Relaxed surfaces of Cs2HgAlBr6 (Fm-3m)

Miller indices refer to the conventional cell with roughly a = 10.9 Å. A slab's termination, or an adsorbate's site, needn't be the most stable one. Unless it was free, the lattice is the bulk crystal's, which may come from another functional.

A (111) slab (4 Al, 24 Br, 8 Cs and 4 Hg atoms), relaxed in r2SCAN+rVV10 with the first 12 atoms held:
40
Lattice="7.7272 0 0 0 13.3839 0 0 0 28.9985" pbc="T T F"
Hg 0 4.461 12.802
Hg 3.864 11.153 12.802
Cs 3.864 2.231 14.379
Cs 0 8.923 14.379
Br 0 2.061 14.499
Br 2.079 5.661 14.499
Br 5.649 5.661 14.499
Br 3.864 8.753 14.499
Br 1.785 12.353 14.499
Br 5.942 12.353 14.499
Al 0 0 15.957
Al 3.864 6.692 15.957
Br 0 8.232 7.591
Br 2.043 1.988 8.254
Br 5.685 1.988 8.254
Al 3.864 2.137 9.637
Al 0 9.005 9.701
Br 1.87 10.24 10.283
Br 5.857 10.24 10.283
Cs 0 0.363 11.011
Br 3.864 0.371 11.168
Br 0 7.158 11.198
Br 2.179 3.67 11.336
Br 5.548 3.67 11.336
Cs 3.864 6.971 11.282
Br 3.864 4.576 17.3
Cs 3.864 11.215 17.257
Br 1.829 1.092 17.357
Br 5.898 1.092 17.357
Cs 0 4.417 17.358
Br 2.067 7.719 17.404
Br 5.66 7.719 17.404
Br 0 11.361 17.453
Hg 3.864 2.066 19.941
Hg 0 8.868 19.957
Cs 3.864 6.448 20.233
Cs 0 0.265 20.291
Br 3.864 12.939 20.545
Br 1.79 3.497 20.571
Br 5.938 3.497 20.571

A (111) slab (2 Al, 12 Br, 4 Cs and 2 Hg atoms), relaxed in r2SCAN+rVV10 with the first 10 atoms held:
20
Lattice="7.7272 0 0 -3.8636 6.692 0 0 0 27.4212" pbc="T T F"
Al 3.864 2.231 11.345
Br 3.864 0.169 12.802
Br 2.079 3.261 12.802
Br 5.649 3.261 12.802
Cs 0 0 12.922
Hg 0 4.461 14.499
Cs 3.864 2.231 16.077
Br 0 2.061 16.196
Br -2.079 5.661 16.196
Br 2.079 5.661 16.196
Hg 0 0 7.601
Cs 0 4.461 9.848
Br 2.062 1.191 10.019
Br 5.665 1.191 10.019
Br 3.864 4.311 10.019
Al 0 0 18.032
Cs 0 4.461 19.043
Br 1.831 1.057 19.12
Br 5.896 1.057 19.12
Br 3.864 4.578 19.12

A (110) slab (3 Al, 18 Br, 6 Cs and 3 Hg atoms), relaxed in r2SCAN+rVV10 with the first 12 atoms held:
30
Lattice="7.7272 0 0 0 10.9279 0 0 0 27.9708" pbc="T T F"
Br 1.785 5.464 12.054
Br 5.942 5.464 12.054
Br 2.079 0 12.347
Br 5.649 0 12.347
Al 3.864 0 14.132
Br 3.864 2.524 14.132
Cs 0 2.732 14.132
Hg 3.864 5.464 14.132
Cs 0 8.196 14.132
Br 3.864 8.403 14.132
Br 2.079 0 15.917
Br 5.649 0 15.917
Br 2.514 0 8.256
Br 1.706 5.464 8.599
Br 5.868 5.464 8.578
Hg 0.532 0 9.899
Al 7.645 5.464 10.12
Cs 3.801 2.815 10.304
Cs 3.801 8.113 10.304
Br 7.576 2.584 10.383
Br 7.576 8.344 10.383
Br 5.73 5.464 16.15
Br 1.638 5.464 16.403
Cs 4.023 2.706 17.695
Cs 4.023 8.222 17.695
Al 0.907 5.464 18.636
Hg 7.589 0 18.819
Br 7.52 3.504 19.061
Br 7.52 7.424 19.061
Br 2.862 5.464 19.896

A (211) slab (5 Al, 30 Br, 10 Cs and 5 Hg atoms), relaxed in r2SCAN+rVV10 with the first 16 atoms held:
50
Lattice="7.7272 0 0 0 18.9277 0 0 0 27.3639" pbc="T T F"
Br 3.864 4.612 11.621
Br 1.785 10.921 12.482
Br 5.942 10.921 12.482
Br 2.079 1.697 12.651
Br 5.649 1.697 12.651
Br 0 8.006 13.513
Al 3.864 3.155 13.682
Cs 3.864 7.887 13.682
Hg 3.864 12.618 13.682
Cs 3.864 17.35 13.682
Br 0 17.231 13.851
Br 2.079 4.612 14.713
Br 5.649 4.612 14.713
Br 1.785 14.316 14.882
Br 5.942 14.316 14.882
Br 3.864 1.697 15.743
Br 2.12 14.438 8.189
Br 5.608 14.438 8.189
Hg 3.864 5.88 8.397
Br 0 11.271 9.198
Cs 3.864 11.226 9.337
Al 3.864 15.516 9.368
Cs 3.864 1.538 9.508
Br 0 1.361 9.649
Br 2.177 17.278 10.109
Br 5.55 17.278 10.109
Br 1.767 8.177 10.335
Br 5.96 8.177 10.335
Al 0 9.711 10.944
Cs 0 14.26 11.365
Cs 0 4.805 11.55
Br 3.864 14.37 11.452
Hg 0 18.625 11.632
Hg 0 6.612 15.732
Cs 0 1.504 15.814
Br 3.864 10.867 15.912
Cs 0 10.977 15.999
Al 0 15.526 16.42
Br 1.767 17.06 17.029
Br 5.96 17.06 17.029
Br 2.177 7.959 17.255
Br 5.55 7.959 17.255
Br 0 4.948 17.715
Cs 3.864 4.772 17.856
Al 3.864 9.721 17.996
Cs 3.864 14.011 18.027
Br 0 13.966 18.166
Hg 3.864 0.429 18.967
Br 2.12 10.799 19.175
Br 5.608 10.799 19.175

A (311) slab (4 Al, 24 Br, 8 Cs and 4 Hg atoms), relaxed in r2SCAN+rVV10 with the first 15 atoms held:
40
Lattice="7.7272 0 0 -3.8636 12.8141 0 0 0 28.9235" pbc="T T F"
Br 3.864 2.418 12.121
Cs 0 2.33 12.309
Br -2.079 8.87 12.371
Br 2.079 8.87 12.371
Al 3.864 10.484 13.132
Br -2.079 12.099 13.894
Br 2.079 12.099 13.894
Cs 3.864 5.825 13.956
Br 0 5.736 14.144
Hg 3.864 1.165 14.78
Br 3.864 9.408 15.416
Cs 0 9.319 15.604
Br 1.785 3.045 15.666
Br 5.942 3.045 15.666
Al 0 4.66 16.427
Hg 3.864 12.22 7.445
Br 2.093 2.154 8.907
Br 5.634 2.154 8.907
Br 0 8.487 9.011
Cs 3.864 8.294 9.23
Al 3.864 3.311 9.938
Br 2.178 5.24 10.529
Br 5.549 5.24 10.529
Cs 0 11.758 10.724
Br 3.864 11.575 10.88
Hg 0 6.97 11.202
Br -1.821 6.342 17.091
Br 1.821 6.342 17.091
Br 0 12.599 17.297
Cs 3.864 12.77 17.359
Hg 3.864 8.148 18.333
Br 0 3.651 18.691
Cs 3.864 3.374 18.77
Br -1.701 9.92 19.067
Br 1.701 9.92 19.067
Al 0 11.848 19.539
Cs 0 6.922 20.248
Br 2.107 0.265 20.516
Br 5.62 0.265 20.516
Br 3.864 6.628 20.533
